Relaxed structures: In0.1875Ga0.8125N/AlN on Al0.1875Ga0.8125N(0001)

Each layer is strained to the substrate's lattice, and an alloy is one quasirandom cell.

Bulk In0.1875Ga0.8125N, strained in its (0001) plane (In0.1875Ga0.8125N), relaxed in r2SCAN+rVV10:
{"group": "Cm", "cell": {"a": 10.971, "b": 6.334, "c": 10.728, "beta": 90.0}, "sites": [["Ga", "2a", 0.1629, 0.5, 0.6227], ["Ga", "2a", 0.1656, 0, 0.1272], ["Ga", "2a", 0.1665, 0.5, 0.1267], ["Ga", "2a", 0.3327, 0.5, 0.3753], ["Ga", "2a", 0.3349, 0, 0.3699], ["Ga", "4b", 0.082, 0.2519, 0.8807], ["Ga", "4b", 0.0838, 0.2527, 0.3693], ["Ga", "4b", 0.4175, 0.2513, 0.1306], ["Ga", "4b", 0.419, 0.2485, 0.6163], ["In", "2a", 0.1626, 0, 0.6182], ["In", "2a", 0.334, 0.5, 0.8686], ["In", "2a", 0.3351, 0, 0.8733], ["N", "2a", 0.1576, 0, 0.9444], ["N", "2a", 0.159, 0.5, 0.9459], ["N", "2a", 0.1654, 0.5, 0.4387], ["N", "2a", 0.1666, 0, 0.4218], ["N", "2a", 0.3323, 0.5, 0.1925], ["N", "2a", 0.3332, 0, 0.1882], ["N", "2a", 0.3334, 0.5, 0.6702], ["N", "2a", 0.3426, 0, 0.6769], ["N", "4b", 0.0773, 0.2646, 0.6966], ["N", "4b", 0.0843, 0.2513, 0.1893], ["N", "4b", 0.4183, 0.2495, 0.434], ["N", "4b", 0.4255, 0.2523, 0.9529]]}

A superlattice of the two layers (24 Al, 18 Ga, 6 In and 48 N atoms), relaxed in r2SCAN:
96
Lattice="6.334 0 0 -3.167 5.4854 0 0 0 30.8156" pbc="T T T"
N 1.572 0.817 0.557
N 4.762 0.817 0.557
N 0 3.75 0.619
N 3.167 3.762 0.65
Ga -1.569 4.588 1.319
Ga 1.569 4.588 1.319
In 0 1.83 1.425
In 3.167 1.814 1.388
N -1.488 4.639 3.298
N 1.488 4.639 3.298
N 3.167 1.73 3.502
N 0 1.83 3.567
Ga 1.593 0.893 4.126
Ga 4.741 0.893 4.126
Ga 0 3.696 4.064
In 3.167 3.704 4.103
N 0 3.671 6.043
N 1.586 0.898 6.09
N 4.748 0.898 6.09
N 3.167 3.658 6.219
Ga 0 1.836 6.695
Ga 3.167 1.813 6.75
Ga -1.567 4.567 6.757
Ga 1.567 4.567 6.757
N 0 1.839 8.663
N 3.167 1.83 8.708
N -1.575 4.562 8.694
N 1.575 4.562 8.694
Ga 1.575 0.905 9.3
Ga 4.759 0.905 9.3
Ga 0 3.658 9.338
Ga 3.167 3.668 9.331
N 1.567 0.815 11.212
N 4.767 0.815 11.212
N 0 3.74 11.285
N 3.167 3.755 11.305
In 3.167 1.808 12.037
Ga -1.571 4.583 11.961
Ga 1.571 4.583 11.961
In 0 1.823 12.091
N -1.487 4.636 13.944
N 1.487 4.636 13.944
N 3.167 1.726 14.154
N 0 1.829 14.228
Ga 0 3.698 14.725
In 3.167 3.702 14.748
Ga 1.593 0.887 14.78
Ga 4.741 0.887 14.78
N 1.585 0.895 16.745
N 4.749 0.895 16.745
N 0 3.67 16.711
N 3.167 3.658 16.874
Al 0 1.827 17.281
Al 3.167 1.809 17.326
Al -1.571 4.571 17.344
Al 1.571 4.571 17.344
N 0 1.83 19.176
N 3.167 1.815 19.205
N -1.573 4.57 19.216
N 1.573 4.57 19.216
Al 1.581 0.914 19.77
Al 4.753 0.914 19.77
Al 0 3.651 19.781
Al 3.167 3.652 19.756
N 1.58 0.915 21.647
N 4.754 0.915 21.647
N 3.167 3.654 21.64
N 0 3.651 21.655
Al 0 1.826 22.222
Al 3.167 1.828 22.21
Al -1.586 4.57 22.209
Al 1.586 4.57 22.209
N 0 1.826 24.098
N 3.167 1.827 24.088
N -1.584 4.573 24.088
N 1.584 4.573 24.088
Al 1.585 0.914 24.661
Al 4.749 0.914 24.661
Al 0 3.658 24.652
Al 3.167 3.656 24.651
N 1.585 0.916 26.542
N 4.749 0.916 26.542
N 0 3.659 26.527
N 3.167 3.657 26.526
Al 0 1.835 27.102
Al 3.167 1.837 27.109
Al -1.585 4.567 27.095
Al 1.585 4.567 27.095
N 0 1.841 28.983
N 3.167 1.842 28.995
N -1.585 4.564 28.968
N 1.585 4.564 28.968
Al 1.579 0.904 29.525
Al 4.755 0.904 29.525
Al 0 3.671 29.549
Al 3.167 3.677 29.566

A superlattice of the two layers (24 Al, 20 Ga, 4 In and 48 N atoms), relaxed in r2SCAN:
96
Lattice="6.334 0 0 -3.167 5.4854 0 0 0 30.8156" pbc="T T T"
N 3.167 1.722 0.664
N 0 1.828 0.726
N -1.492 4.626 0.662
N 1.492 4.626 0.662
Ga 1.592 0.911 1.38
Ga 4.742 0.911 1.38
Ga 0 3.666 1.373
In 3.167 3.656 1.416
N 1.588 0.913 3.364
N 4.747 0.913 3.364
N 0 3.66 3.35
N 3.167 3.655 3.529
Ga 0 1.832 4.006
Ga -1.566 4.576 4.046
Ga 1.566 4.576 4.046
Ga 3.167 1.812 4.062
N 0 1.839 5.979
N 3.167 1.83 6.023
N -1.575 4.569 5.996
N 1.575 4.569 5.996
Ga 1.576 0.907 6.624
Ga 4.758 0.907 6.624
Ga 0 3.664 6.65
Ga 3.167 3.675 6.641
N 1.569 0.819 8.541
N 4.765 0.819 8.541
N 0 3.747 8.609
N 3.167 3.762 8.626
Ga -1.572 4.587 9.298
Ga 1.572 4.587 9.298
In 0 1.829 9.42
In 3.167 1.817 9.371
N -1.491 4.636 11.291
N 1.491 4.636 11.291
N 3.167 1.73 11.496
N 0 1.83 11.565
Ga 1.592 0.89 12.125
Ga 4.741 0.89 12.125
Ga 0 3.697 12.066
In 3.167 3.702 12.117
N 1.585 0.895 14.096
N 4.749 0.895 14.096
N 0 3.669 14.061
N 3.167 3.658 14.244
Ga 0 1.83 14.721
Ga 3.167 1.804 14.766
Ga -1.565 4.571 14.789
Ga 1.565 4.571 14.789
N 0 1.829 16.705
N 3.167 1.816 16.732
N -1.573 4.571 16.745
N 1.573 4.571 16.745
Al 1.581 0.915 17.295
Al 4.753 0.915 17.295
Al 0 3.65 17.306
Al 3.167 3.652 17.283
N 1.58 0.915 19.185
N 4.754 0.915 19.185
N 0 3.651 19.191
N 3.167 3.654 19.177
Al 0 1.826 19.768
Al 3.167 1.828 19.757
Al -1.585 4.569 19.757
Al 1.585 4.569 19.757
N 3.167 1.828 21.647
N -1.584 4.571 21.647
N 1.584 4.571 21.647
N 0 1.827 21.654
Al 1.585 0.913 22.224
Al 4.749 0.913 22.224
Al 0 3.658 22.223
Al 3.167 3.656 22.223
N 1.585 0.913 24.112
N 4.749 0.913 24.112
N 0 3.659 24.112
N 3.167 3.657 24.112
Al 0 1.829 24.68
Al 3.167 1.829 24.688
Al -1.584 4.571 24.689
Al 1.584 4.571 24.689
N 0 1.829 26.564
N 3.167 1.83 26.578
N -1.585 4.571 26.578
N 1.585 4.571 26.578
Al 1.579 0.917 27.144
Al 4.755 0.917 27.144
Al 0 3.652 27.145
Al 3.167 3.657 27.162
N 1.576 0.919 29.03
N 4.758 0.919 29.03
N 0 3.649 29.03
N 3.167 3.657 29.059
Al 0 1.828 29.626
Al 3.167 1.811 29.604
Al -1.568 4.581 29.603
Al 1.568 4.581 29.603
